Relaxed structures: Pa-3 SrN2O6(110) on F-43m GaP(110)

1 cell of SrN2O6(110) on 4 of GaP(110), with [001] along [1-10]; the film is strained by +0.0% and +0.0% in the plane and −0.5% along its normal. The learned potential PET-MAD placed the film on the substrate, for up to three pairs of terminations. DFT then relaxed up to 6 Å on each side of the interface, with the rest of the substrate held and the rest of the film rigid, and the same atoms of each slab alone.

The interface (Ga40N28O84P40Sr14), relaxed in r2SCAN+rVV10:
206
Lattice="7.6854 0 0 0 10.8689 0 0 0 51.84" pbc="T T F"
P 3.837 1.202 6.527
P 7.679 1.202 6.527
P 3.837 6.637 6.527
P 7.679 6.637 6.527
Ga 1.916 2.338 7.127
Ga 5.758 2.338 7.127
Ga 1.916 7.773 7.127
Ga 5.758 7.773 7.127
Ga -0.001 0.001 8.576
Ga 3.842 0.001 8.576
Ga -0.001 5.435 8.576
Ga 3.842 5.435 8.576
P 1.919 4.078 8.662
P 5.762 4.078 8.662
P 1.919 9.512 8.662
P 5.762 9.512 8.662
P -0.001 1.336 10.553
P 3.842 1.336 10.553
Ga 1.922 2.704 10.591
Ga 5.765 2.704 10.591
P -0.001 6.77 10.553
P 3.842 6.77 10.553
Ga 1.922 8.138 10.591
Ga 5.765 8.138 10.591
Ga 0 0 12.489
Ga 3.843 0 12.489
P 1.921 4.076 12.489
P 5.764 4.076 12.489
Ga 0 5.434 12.489
Ga 3.843 5.434 12.489
P 1.921 9.51 12.489
P 5.764 9.51 12.489
P 0 1.359 14.411
P 3.843 1.359 14.411
Ga 1.921 2.717 14.411
Ga 5.764 2.717 14.411
P 0 6.793 14.411
P 3.843 6.793 14.411
Ga 1.921 8.152 14.411
Ga 5.764 8.152 14.411
Ga 0 0 16.332
Ga 3.843 0 16.332
P 1.921 4.076 16.332
P 5.764 4.076 16.332
Ga 0 5.434 16.332
Ga 3.843 5.434 16.332
P 1.921 9.51 16.332
P 5.764 9.51 16.332
P 0 1.359 18.253
P 3.843 1.359 18.253
Ga 1.921 2.717 18.253
Ga 5.764 2.717 18.253
P 0 6.793 18.253
P 3.843 6.793 18.253
Ga 1.921 8.152 18.253
Ga 5.764 8.152 18.253
Ga 7.684 5.372 20.12
Ga 3.837 0.036 20.197
Ga 7.68 0.03 20.191
P 1.926 4.029 20.209
P 5.752 4.028 20.213
Ga 3.836 5.401 20.153
P 1.919 9.54 20.164
P 5.756 9.53 20.168
P 0.01 6.82 21.968
P 3.821 6.812 22.035
Ga 5.761 8.126 22.058
Ga 1.912 8.177 22.079
P 0.004 1.379 22.151
P 3.818 1.361 22.192
Ga 5.75 2.721 22.22
Ga 1.914 2.762 22.24
Ga 0.053 5.2 23.577
Ga 3.772 10.457 23.735
Ga 3.747 5.297 23.785
Ga 0.052 10.592 23.799
P 5.798 9.33 24.033
P 5.769 4.144 24.145
P 1.879 9.211 24.151
P 1.88 4.009 24.276
O 0.235 0.898 25.526
O 3.779 6.842 25.658
O 4.075 2.165 25.827
O 3.899 0.002 25.873
N 4.459 1.076 26.247
N 0.609 0.381 26.63
O 1.97 6.269 26.749
N 3.034 6.876 26.669
O 5.438 0.982 27.035
Sr 5.477 8.992 27.001
Sr 5.795 3.584 27.146
O 6.063 6.295 27.08
O 0.098 10.198 27.057
O 1.497 0.965 27.266
O 3.408 7.584 27.671
N 7.012 6.357 27.897
O 3.711 4.729 28.323
O 7.55 5.301 28.306
O 7.418 7.467 28.301
O 3.637 2.576 28.533
O 3.799 10.358 28.681
O 7.369 2.25 28.77
N 3.147 3.7 28.765
O 2.099 3.803 29.443
Sr 1.914 6.473 29.606
O 5.519 9.478 29.664
N 4.444 10.124 29.72
Sr 1.884 1.044 29.785
N 6.939 2.731 29.849
O 5.951 3.498 29.84
O 1.607 9.168 29.891
N 0.65 9.189 30.696
O 4.017 10.529 30.829
O 7.506 2.444 30.918
O 4.123 5.439 31.049
O 3.98 7.6 31.035
O 0.157 8.125 31.121
O 0.19 10.296 31.079
O 0.099 5.258 31.331
O 3.693 2.379 31.398
N 4.533 6.553 31.446
O 5.509 6.614 32.241
O 1.916 1.701 32.435
N 0.642 5.502 32.432
N 3.087 2.144 32.474
Sr 5.701 3.829 32.454
O 1.819 5.937 32.469
Sr 5.702 9.264 32.452
O 5.903 1.037 32.672
N 6.881 1.104 33.465
O 0.04 5.259 33.506
O 3.65 2.348 33.586
O 3.462 8.178 33.744
O 3.578 10.306 33.717
O 7.434 0.068 33.89
O 7.307 2.203 33.859
O 7.486 8.022 34.019
O 3.872 5.101 34.099
N 3.026 9.27 34.143
O 2.049 9.329 34.937
O 5.645 4.423 35.139
N 6.921 8.22 35.134
Sr 1.862 1.109 35.156
N 4.475 4.861 35.174
Sr 1.859 6.547 35.154
O 5.753 8.675 35.174
O 1.666 3.757 35.366
N 0.689 3.817 36.161
O 7.527 7.983 36.21
O 3.914 5.067 36.283
O 4.098 0.028 36.446
O 3.982 2.155 36.427
O 0.134 2.786 36.595
O 0.259 4.912 36.557
O 0.083 10.734 36.722
N 4.533 1.119 36.85
O 3.693 7.814 36.802
O 5.509 1.179 37.646
N 0.642 0.068 37.836
O 1.916 7.135 37.84
O 1.819 0.502 37.874
Sr 5.702 3.83 37.857
N 3.087 7.579 37.879
Sr 5.701 9.263 37.859
O 5.903 6.472 38.077
N 6.881 6.538 38.87
O 0.04 10.694 38.91
O 3.65 7.783 38.99
O 3.445 2.757 39.172
O 3.555 4.914 39.221
O 7.447 5.5 39.25
O 7.261 7.649 39.289
O 7.47 2.534 39.396
N 3.023 3.85 39.593
O 3.938 10.614 39.566
O 2.049 3.882 40.374
N 6.912 2.767 40.482
O 5.88 3.474 40.513
Sr 1.885 1.132 40.62
O 5.509 9.533 40.576
N 4.451 10.209 40.619
Sr 1.836 6.501 40.654
O 1.64 9.173 40.858
O 7.385 2.295 41.545
N 0.702 9.229 41.673
O 3.929 10.472 41.727
O 3.709 2.452 42.118
O 4.195 5.471 42.075
O 0.187 8.171 42.127
O 0.267 10.342 42.058
O 7.658 5.209 42.152
O 3.906 7.612 42.202
N 4.469 6.558 42.605
O 1.979 1.735 43.198
N 3.045 2.372 43.204
Sr 5.793 3.614 43.227
O 1.688 5.972 43.238
Sr 5.764 9.27 43.169
N 0.596 5.382 43.259
O 5.307 6.634 43.532
O 5.705 0.919 43.58
O 3.485 2.925 44.221
O 0.096 4.946 44.303
N 6.31 0.892 44.714
O 6.632 1.954 45.245
O 6.535 10.644 45.226
